Relaxed point defects in CuAg2As2Na2K (C2/m)

Each is one defect in a periodic cell, named by the atoms that it adds and removes. Nearby atoms may have rearranged, and its site needn't be the most stable one. Unless it was free, the lattice is the bulk crystal's, which may come from another functional.

One Ag vacancy (Ag15As16Cu8K8Na16), relaxed in r2SCAN:
63
Lattice="-9.4687 -5.6572 0.1065 2.7991 5.6572 13.6473 5.5982 22.6288 27.2946" pbc="T T T"
Ag -2.367 -1.414 0.027
Na -7.973 -2.81 5.013
Na -3.236 0 5.02
Ag -5.702 -1.414 6.904
Ag -5.696 1.413 6.907
Ag -0.968 1.414 6.85
As -6.672 0 8.815
As -1.939 2.833 8.754
K -4.986 2.811 10.343
K -0.254 5.643 10.3
As -3.346 5.616 11.839
As 1.418 8.473 11.781
Na -1.872 2.764 11.87
Na -6.445 0.075 11.967
Ag -4.321 4.164 13.727
Cu -1.956 5.626 13.712
Ag -4.302 7.072 13.727
Ag 0.422 7.068 13.68
Cu 2.784 8.49 13.689
Ag 0.432 9.9 13.674
Na -2.05 8.504 15.542
Na 2.711 11.279 15.516
As -5.297 2.828 15.627
As -0.554 5.649 15.579
K -3.611 5.635 17.11
K 1.135 8.49 17.077
As -1.928 8.488 18.644
As 2.812 11.325 18.595
Na -5.166 8.484 18.702
Na -0.428 11.322 18.652
Cu -0.534 8.489 20.523
Ag 1.835 9.903 20.496
Ag 1.831 12.729 20.498
Cu -0.539 14.136 20.518
Ag 1.828 15.554 20.499
Cu 4.197 16.968 20.472
Cu -5.267 5.664 20.584
Ag -2.903 9.9 20.551
Na 4.091 14.135 22.343
Na -0.64 11.316 22.4
As 0.851 14.132 22.4
As -3.878 11.312 22.458
K 2.528 16.967 23.918
K -2.195 14.166 23.992
As 4.217 19.809 25.416
Na 0.952 14.178 25.479
As -0.508 16.972 25.475
Na -3.756 11.296 25.56
Cu 0.879 16.968 27.307
Ag 3.241 18.39 27.315
Cu -3.85 14.175 27.39
Ag -1.485 15.636 27.374
Na 0.639 19.725 29.135
Na 5.535 22.693 29.125
As 2.245 16.985 29.214
As -2.46 14.185 29.263
K 3.916 19.814 30.695
K -0.82 16.989 30.759
As 5.602 22.624 32.242
As 0.866 19.8 32.286
Ag -0.11 18.387 34.195
Na 6.899 25.457 35.976
Na 2.167 22.61 36.089
